Relaxed structures: Pm-3m Ca3SnO(100) on I4/mmm Sr4P2O(001)

2 cells of Ca3SnO(100) on 2 of Sr4P2O(001), with [001] along [010]; the film is strained by −0.3% and −0.3% in the plane and +0.4% along its normal. The learned potential PET-MAD placed the film on the substrate, for up to three pairs of terminations. DFT then relaxed up to 6 Å on each side of the interface, with the rest of the substrate held and the rest of the film rigid, and the same atoms of each slab alone.

The interface (30 Ca, 16 O, 12 P, 10 Sn and 24 Sr atoms), relaxed in r2SCAN+rVV10:
92
Lattice="4.796 0 0 0 9.592 0 0 0 60.48" pbc="T T F"
Sr 0.003 0.01 6.506
Sr 0.003 4.805 6.506
P 2.391 2.393 7.072
P 2.391 7.189 7.072
O 4.795 4.795 9.099
O 4.795 9.591 9.099
Sr 2.397 0 9.216
Sr 4.793 2.398 9.219
Sr 2.397 4.796 9.216
Sr 4.793 7.194 9.219
P 2.398 2.398 11.426
P 2.398 7.194 11.426
Sr 0 0 12.062
Sr 0 4.796 12.062
Sr 2.398 2.398 14.454
Sr 2.398 7.194 14.454
P 0 0 15.091
P 0 4.796 15.091
Sr 2.398 0 17.245
Sr 0 2.398 17.245
O 2.398 2.398 17.245
Sr 2.398 4.796 17.245
Sr 0 7.194 17.245
O 2.398 7.194 17.245
P 0 0 19.4
P 0 4.796 19.4
Sr 2.398 2.398 20.036
Sr 2.398 7.194 20.036
Sr 0 0 22.428
Sr 0 4.796 22.428
P 2.398 2.398 23.064
P 2.398 7.194 23.064
Sr 0.007 2.372 25.072
Sr 2.39 4.84 25.107
O 4.788 4.784 25.076
Sr 0.024 7.213 25.436
Sr 2.421 9.531 25.424
O 0.022 0.032 25.564
P 2.37 2.473 27.345
P 2.442 6.99 27.516
Sr 4.703 4.57 27.703
Sr 0.101 0.505 28.221
O 4.53 4.53 30.043
Ca 2.181 3.919 30.123
Ca 4.331 6.722 30.183
Ca 4.53 4.199 32.384
Sn 2.037 6.822 32.364
Sn 2.09 1.938 32.526
Ca 4.483 9.379 32.471
Ca 4.479 6.783 34.743
Ca 2.091 4.407 34.808
O 4.486 4.39 34.828
Ca 2.086 9.17 34.845
O 4.484 9.189 34.831
Ca 4.485 2 34.902
Sn 2.089 1.993 37.224
Ca 4.487 4.391 37.224
Sn 2.089 6.789 37.224
Ca 4.487 9.187 37.224
Ca 4.487 1.993 39.639
Ca 2.089 4.391 39.639
O 4.487 4.391 39.639
Ca 4.487 6.789 39.639
Ca 2.089 9.187 39.639
O 4.487 9.187 39.639
Sn 2.089 1.993 42.054
Ca 4.487 4.391 42.054
Sn 2.089 6.789 42.054
Ca 4.487 9.187 42.054
Ca 4.487 1.993 44.468
Ca 2.089 4.391 44.468
O 4.487 4.391 44.468
Ca 4.487 6.789 44.468
Ca 2.089 9.187 44.468
O 4.487 9.187 44.468
Sn 2.089 1.993 46.883
Ca 4.487 4.391 46.883
Sn 2.089 6.789 46.883
Ca 4.487 9.187 46.883
Ca 4.486 6.79 49.186
O 4.484 9.206 49.247
Ca 2.087 4.379 49.312
O 4.484 4.373 49.322
Ca 2.087 9.203 49.276
Ca 4.485 1.992 49.397
Sn 2.084 6.772 51.51
Ca 4.484 4.648 51.737
Ca 4.483 8.917 51.684
Sn 2.084 1.997 51.844
Ca 4.482 1.767 53.928
Ca 2.078 8.723 53.957
O 4.481 9.248 53.971

The strained slab of Pm-3m Ca3SnO(100) alone (30 Ca, 10 O and 10 Sn atoms), relaxed in r2SCAN+rVV10:
50
Lattice="4.796 0 0 0 9.592 0 0 0 38.4" pbc="T T F"
Ca 2.089 3.954 7.333
O 4.48 4.468 7.302
Ca 4.483 6.574 7.395
Sn 2.086 6.828 9.446
Ca 4.486 9.464 9.531
Ca 4.486 4.128 9.574
Sn 2.088 1.982 9.762
Ca 4.486 6.807 11.861
Ca 2.089 4.411 11.98
O 4.487 4.423 12.002
Ca 2.089 9.202 11.952
O 4.487 9.192 11.952
Ca 4.487 2.005 12.067
Sn 2.09 2.01 14.369
Ca 4.488 4.408 14.369
Sn 2.09 6.806 14.369
Ca 4.488 9.204 14.369
Ca 4.488 2.01 16.784
Ca 2.09 4.408 16.784
O 4.488 4.408 16.784
Ca 4.488 6.806 16.784
Ca 2.09 9.204 16.784
O 4.488 9.204 16.784
Sn 2.09 2.01 19.199
Ca 4.488 4.408 19.199
Sn 2.09 6.806 19.199
Ca 4.488 9.204 19.199
Ca 4.488 2.01 21.613
Ca 2.09 4.408 21.613
O 4.488 4.408 21.613
Ca 4.488 6.806 21.613
Ca 2.09 9.204 21.613
O 4.488 9.204 21.613
Sn 2.09 2.01 24.028
Ca 4.488 4.408 24.028
Sn 2.09 6.806 24.028
Ca 4.488 9.204 24.028
Ca 4.487 6.806 26.331
Ca 2.088 9.219 26.421
O 4.485 9.223 26.392
Ca 4.486 2.008 26.542
Ca 2.088 4.396 26.457
O 4.485 4.389 26.467
Sn 2.085 6.789 28.654
Ca 4.484 8.933 28.829
Ca 4.485 4.664 28.882
Sn 2.085 2.014 28.989
Ca 4.483 1.783 31.073
Ca 2.079 8.739 31.102
O 4.482 9.265 31.116
